Relaxed surfaces of GaFe8 (P-3m1)

Miller indices refer to the conventional cell with roughly a = 4.1 Å, c = 7.5 Å. A slab's termination, or an adsorbate's site, needn't be the most stable one. Unless it was free, the lattice is the bulk crystal's, which may come from another functional.

A (0001) slab with N added as an adsorbate (32 Fe, 4 Ga and 1 N atoms, net moment 78.8 μB), relaxed in RPBE with the first 18 atoms held:
37
Lattice="4.1086 7.1163 0 -4.1086 7.1163 0 0 0 21.6672" pbc="T T F"
Ga 0 7.093 5.964
Ga 0 14.209 5.964
Fe -2.054 5.807 6.689
Fe 2.054 5.807 6.689
Fe 0 2.455 6.793
Fe 0 9.572 6.793
Fe -2.054 8.212 7.453
Fe 2.054 8.212 7.453
Fe 0 4.829 7.555
Fe 0 11.945 7.555
Fe -2.054 10.65 8.163
Fe 2.054 10.65 8.163
Fe 0 0.022 8.438
Fe 0 7.139 8.438
Fe 0 2.386 9.177
Fe -2.054 5.916 9.164
Fe 2.054 5.916 9.164
Fe 0 9.503 9.177
Fe -0.011 4.75 9.992
Fe -2.048 8.29 9.979
Fe 2.056 8.295 9.992
Fe -0.003 11.877 10.024
Fe -2.048 10.636 10.713
Fe 2.054 10.646 10.714
Fe 0.019 0.033 11.042
Fe -0.011 7.155 10.984
Fe -2.047 5.821 11.61
Fe 1.924 5.8 11.583
Fe 0.004 2.473 11.699
Fe 0.026 9.58 11.739
Fe -1.994 8.21 12.346
Fe 2.123 8.201 12.397
Fe -0.034 4.812 12.483
Fe -0.09 12.051 12.528
N 3.167 6.642 12.593
Ga -2.072 10.611 13.19
Ga 1.977 10.684 13.187

A (0001) slab (32 Fe and 4 Ga atoms, net moment 80.3 μB), relaxed in RPBE with the first 18 atoms held:
36
Lattice="4.1086 7.1163 0 -4.1086 7.1163 0 0 0 21.6672" pbc="T T F"
Ga 0 7.093 5.964
Ga 0 14.209 5.964
Fe -2.054 5.807 6.689
Fe 2.054 5.807 6.689
Fe 0 2.455 6.793
Fe 0 9.572 6.793
Fe -2.054 8.212 7.453
Fe 2.054 8.212 7.453
Fe 0 4.829 7.555
Fe 0 11.945 7.555
Fe -2.054 10.65 8.163
Fe 2.054 10.65 8.163
Fe 0 0.022 8.438
Fe 0 7.139 8.438
Fe 0 2.386 9.177
Fe -2.054 5.916 9.164
Fe 2.054 5.916 9.164
Fe 0 9.503 9.177
Fe -0.001 4.758 10.007
Fe -2.055 8.285 9.991
Fe 2.053 8.285 9.992
Fe -0.001 11.875 10.008
Fe -2.056 10.648 10.726
Fe 2.053 10.648 10.726
Fe -0.004 0.024 11.008
Fe -0.003 7.139 11.005
Fe -2.057 5.843 11.612
Fe 2.047 5.842 11.609
Fe 0 2.46 11.716
Fe 0 9.576 11.719
Fe -2.055 8.217 12.376
Fe 2.054 8.215 12.378
Fe -0.004 4.86 12.484
Fe -0.006 11.981 12.483
Ga -2.062 3.577 13.2
Ga 2.051 3.575 13.201
